Relaxed structures: P-4m2 AlGaAs2(100) [zincblende (110)] on I-42m Cu2CdSnTe4(101)

6 cells of AlGaAs2(100) on 3 of Cu2CdSnTe4(101), with [010] along [1-3-1]; the film is strained by −0.4% and −4.9% in the plane and +1.6% along its normal. The learned potential PET-MAD placed the film on the substrate, for up to three pairs of terminations. DFT then relaxed up to 6 Å on each side of the interface, with the rest of the substrate held and the rest of the film rigid, and the same atoms of each slab alone.

The strained slab of P-4m2 AlGaAs2(100) [zincblende (110)] alone (36 Al, 72 As and 36 Ga atoms), relaxed in r2SCAN+rVV10:
144
Lattice="9.3205 6.9127 0 -9.3205 6.9127 0 0 0 36" pbc="T T F"
As -1.102 5.248 6.57
As -7.316 7.552 6.57
As 2.005 7.553 6.57
As -4.209 9.856 6.57
As 5.112 9.857 6.57
As -1.102 12.161 6.57
Ga -1.951 3.13 7.293
Ga 1.156 5.434 7.293
Ga -5.058 7.738 7.293
Ga 4.262 7.738 7.293
Ga -1.952 10.042 7.293
Ga 1.155 12.346 7.293
Al 1.407 1.615 8.755
Al -4.806 3.919 8.755
Al 4.514 3.919 8.755
Al -1.7 6.224 8.755
Al 7.621 6.224 8.755
Al 1.407 8.528 8.755
As -0.986 1.634 8.9
As 2.121 3.938 8.901
As -4.093 6.243 8.901
As 5.228 6.243 8.9
As -0.986 8.547 8.9
As 2.121 10.851 8.9
Ga -1.716 2.804 10.922
As -1.007 5.129 10.859
Ga 1.391 5.109 10.922
As -7.221 7.433 10.859
Ga -4.823 7.413 10.922
As 2.1 7.433 10.859
Ga 4.497 7.413 10.922
As -4.114 9.737 10.859
Ga -1.716 9.717 10.922
As 5.207 9.738 10.859
As -1.007 12.042 10.859
Ga 1.39 12.021 10.922
As -0.984 1.64 12.92
Al 1.399 1.634 12.92
Al -4.814 3.939 12.92
As 2.123 3.944 12.92
Al 4.506 3.939 12.92
As -4.09 6.248 12.92
Al -1.707 6.243 12.92
As 5.23 6.248 12.92
Al 7.613 6.243 12.92
Al 1.399 8.547 12.92
As -0.984 8.553 12.92
As 2.123 10.857 12.92
Ga -1.704 2.793 14.95
As -0.988 5.115 14.951
Ga 1.403 5.097 14.95
As -7.202 7.42 14.951
Ga -4.811 7.401 14.95
As 2.118 7.42 14.951
Ga 4.51 7.401 14.95
As -4.095 9.724 14.951
Ga -1.704 9.705 14.95
As 5.225 9.724 14.951
As -0.988 12.028 14.951
Ga 1.403 12.01 14.95
As -0.984 1.64 16.981
Al 1.399 1.634 16.982
Al -4.814 3.939 16.982
As 2.123 3.944 16.981
Al 4.506 3.939 16.982
As -4.09 6.248 16.981
Al -1.707 6.243 16.982
As 5.23 6.248 16.981
Al 7.613 6.243 16.982
Al 1.399 8.547 16.982
As -0.984 8.553 16.981
As 2.123 10.857 16.981
Ga -1.704 2.793 19.011
As -0.988 5.115 19.012
Ga 1.403 5.097 19.011
As -7.202 7.42 19.012
Ga -4.811 7.401 19.011
As 2.118 7.42 19.012
Ga 4.51 7.401 19.011
As -4.095 9.724 19.012
Ga -1.704 9.705 19.011
As 5.225 9.724 19.012
As -0.988 12.028 19.012
Ga 1.403 12.01 19.011
As -0.984 1.64 21.043
Al 1.399 1.634 21.043
Al -4.814 3.939 21.043
As 2.123 3.944 21.043
Al 4.506 3.939 21.043
As -4.09 6.248 21.043
Al -1.707 6.243 21.043
As 5.23 6.248 21.043
Al 7.613 6.243 21.043
Al 1.399 8.547 21.043
As -0.984 8.553 21.043
As 2.123 10.857 21.043
Ga -1.704 2.793 23.073
As -0.988 5.115 23.074
Ga 1.403 5.097 23.073
As -7.202 7.42 23.074
Ga -4.811 7.401 23.073
As 2.118 7.42 23.074
Ga 4.51 7.401 23.073
As -4.095 9.724 23.074
Ga -1.704 9.705 23.073
As 5.225 9.724 23.074
As -0.988 12.028 23.074
Ga 1.403 12.01 23.073
As -0.989 1.673 25.122
Al 1.401 1.657 25.084
Al -4.813 3.961 25.084
As 2.118 3.977 25.122
Al 4.508 3.961 25.084
As -4.096 6.281 25.122
Al -1.706 6.265 25.084
As 5.225 6.281 25.122
Al 7.615 6.265 25.084
As -0.989 8.585 25.122
Al 1.401 8.569 25.084
As 2.118 10.89 25.122
As -0.991 5.112 27.108
As -7.205 7.416 27.108
As 2.116 7.416 27.108
As -4.098 9.72 27.108
As 5.223 9.72 27.108
As -0.991 12.025 27.108
Ga -1.7 2.779 27.226
Ga 1.407 5.084 27.226
Ga -4.806 7.388 27.226
Ga 4.514 7.388 27.226
Ga -1.7 9.692 27.226
Ga 1.407 11.996 27.226
Al 1.142 1.99 28.734
Al -5.072 4.294 28.734
Al 4.248 4.294 28.734
Al -1.965 6.598 28.734
Al 7.355 6.598 28.734
Al 1.142 8.903 28.734
As -1.124 1.817 29.426
As 1.983 4.121 29.426
As -4.231 6.426 29.426
As 5.09 6.426 29.426
As -1.124 8.73 29.426
As 1.983 11.034 29.426
